Relaxed crystal structures

YNi4P2 (P42/mnm), relaxed in r2SCAN+rVV10:
{"group": "P4_2/mnm", "cell": {"a": 7.044, "c": 3.559}, "sites": [["Y", "2b", 0, 0, 0.5], ["Ni", "8i", 0.337, 0.9158, 0], ["P", "4f", 0.2208, 0.2208, 0]]}

K2NiP (Amm2), relaxed in r2SCAN+rVV10:
{"group": "Amm2", "cell": {"a": 5.684, "b": 9.74, "c": 7.243}, "sites": [["K", "4d", 0, 0.1669, 0], ["K", "4e", 0.5, 0.1703, 0.2941], ["Ni", "4c", 0.279, 0, 0.646], ["P", "2a", 0, 0, 0.441], ["P", "2b", 0.5, 0, 0.8907]]}

K2NiP (P-6m2), relaxed in r2SCAN+rVV10:
{"group": "P-6m2", "cell": {"a": 5.564, "c": 4.132}, "sites": [["Ni", "1a", 0, 0, 0], ["P", "1b", 0, 0, 0.5], ["K", "1c", "1/3", "2/3", 0], ["K", "1f", "2/3", "1/3", 0.5]]}

Cs2NiP (P-6m2), relaxed in r2SCAN+rVV10:
{"group": "P-6m2", "cell": {"a": 6.056, "c": 4.159}, "sites": [["Ni", "1a", 0, 0, 0], ["P", "1b", 0, 0, 0.5], ["Cs", "1c", "1/3", "2/3", 0], ["Cs", "1f", "2/3", "1/3", 0.5]]}

Cs2NiP (P-3m1), relaxed in r2SCAN+rVV10:
{"group": "P-3m1", "cell": {"a": 6.044, "c": 4.162}, "sites": [["Ni", "1a", 0, 0, 0], ["P", "1b", 0, 0, 0.5], ["Cs", "2d", "1/3", "2/3", 0.2391]]}

CsNiP (Cmcm), relaxed in r2SCAN+rVV10:
{"group": "Cmcm", "cell": {"a": 6.305, "b": 14.004, "c": 4.022}, "sites": [["Cs", "4c", 0, 0.3539, 0.25], ["Ni", "4c", 0, 0.9495, 0.25], ["P", "4c", 0, 0.1045, 0.25]]}

Cs3Ni2P2 (C2/m), relaxed in r2SCAN+rVV10:
{"group": "C2/m", "cell": {"a": 12.857, "b": 4.013, "c": 8.987, "beta": 122.38}, "sites": [["Cs", "2a", 0, 0, 0], ["Cs", "4i", 0.6037, 0, 0.4255], ["Ni", "4i", 0.2924, 0, 0.0953], ["P", "4i", 0.1985, 0, 0.8027]]}

K3Ni2P2 (C2/m), relaxed in r2SCAN+rVV10:
{"group": "C2/m", "cell": {"a": 11.421, "b": 4.003, "c": 8.063, "beta": 117.46}, "sites": [["K", "2a", 0, 0, 0], ["K", "4i", 0.6026, 0, 0.4198], ["Ni", "4i", 0.2965, 0, 0.1003], ["P", "4i", 0.1951, 0, 0.7884]]}

K3Ni2P2 (C2/m), relaxed in PBEsol:
{"group": "C2/m", "cell": {"a": 11.472, "b": 3.991, "c": 8.044, "beta": 117.79}, "sites": [["K", "2a", 0, 0, 0], ["K", "4i", 0.6037, 0, 0.422], ["Ni", "4i", 0.2971, 0, 0.1004], ["P", "4i", 0.1942, 0, 0.7876]]}

K2NiP (P21/m), relaxed in r2SCAN+rVV10:
{"group": "P2_1/m", "cell": {"a": 6, "b": 3.966, "c": 11.301, "beta": 99.23}, "sites": [["K", "2e", 0.3557, 0.25, 0.8589], ["K", "2e", 0.7951, 0.25, 0.6424], ["Ni", "2e", 0.9002, 0.25, 0.9532], ["P", "2e", 0.1383, 0.25, 0.1244]]}

Cs2Ni3P3 (P-6m2), relaxed in r2SCAN+rVV10:
{"group": "P-6m2", "cell": {"a": 10.107, "c": 4.027}, "sites": [["Cs", "3k", 0.5377, 0.4623, 0.5], ["Cs", "1c", "1/3", "2/3", 0], ["Ni", "3k", 0.9113, 0.0887, 0.5], ["Ni", "3j", 0.1044, 0.8956, 0], ["P", "3j", 0.8562, 0.1438, 0], ["P", "3k", 0.151, 0.849, 0.5]]}

KNiP (I4/mmm), relaxed in PBEsol:
{"group": "I4/mmm", "cell": {"a": 11.573, "c": 4.028}, "sites": [["K", "8h", 0.3403, 0.3403, 0], ["Ni", "8j", 0.105, 0.5, 0], ["P", "8i", 0.3248, 0, 0]]}

K2BaNi2P2 (C2/m), relaxed in r2SCAN+rVV10:
{"group": "C2/m", "cell": {"a": 10.947, "b": 4.029, "c": 8.451, "beta": 118}, "sites": [["Ba", "2a", 0, 0, 0], ["K", "4i", 0.6088, 0, 0.4415], ["Ni", "4i", 0.2977, 0, 0.0967], ["P", "4i", 0.1962, 0, 0.7898]]}

KNaNiP (P21/m), relaxed in r2SCAN+rVV10:
{"group": "P2_1/m", "cell": {"a": 6.007, "b": 3.91, "c": 9.483, "beta": 101.02}, "sites": [["K", "2e", 0.3456, 0.25, 0.8267], ["Na", "2e", 0.7784, 0.25, 0.6156], ["Ni", "2e", 0.8969, 0.25, 0.9449], ["P", "2e", 0.1487, 0.25, 0.15]]}

Cs2NiP (P21/m), relaxed in PBEsol:
{"group": "P2_1/m", "cell": {"a": 6.571, "b": 3.992, "c": 12.409, "beta": 98.9}, "sites": [["Cs", "2e", 0.3523, 0.25, 0.8603], ["Cs", "2e", 0.7962, 0.25, 0.6592], ["Ni", "2e", 0.906, 0.25, 0.9593], ["P", "2e", 0.1278, 0.25, 0.1117]]}

MoNiP2 (P63/mmc), relaxed in PBEsol:
{"group": "P6_3/mmc", "cell": {"a": 3.313, "c": 11.044}, "sites": [["Ni", "2a", 0, 0, 0], ["Mo", "2b", 0, 0, 0.25], ["P", "4f", "1/3", "2/3", 0.1112]]}

Rb2NiP (P-3m1), relaxed in r2SCAN+rVV10:
{"group": "P-3m1", "cell": {"a": 5.794, "c": 4.155}, "sites": [["Ni", "1a", 0, 0, 0], ["P", "1b", 0, 0, 0.5], ["Rb", "2d", "1/3", "2/3", 0.2408]]}
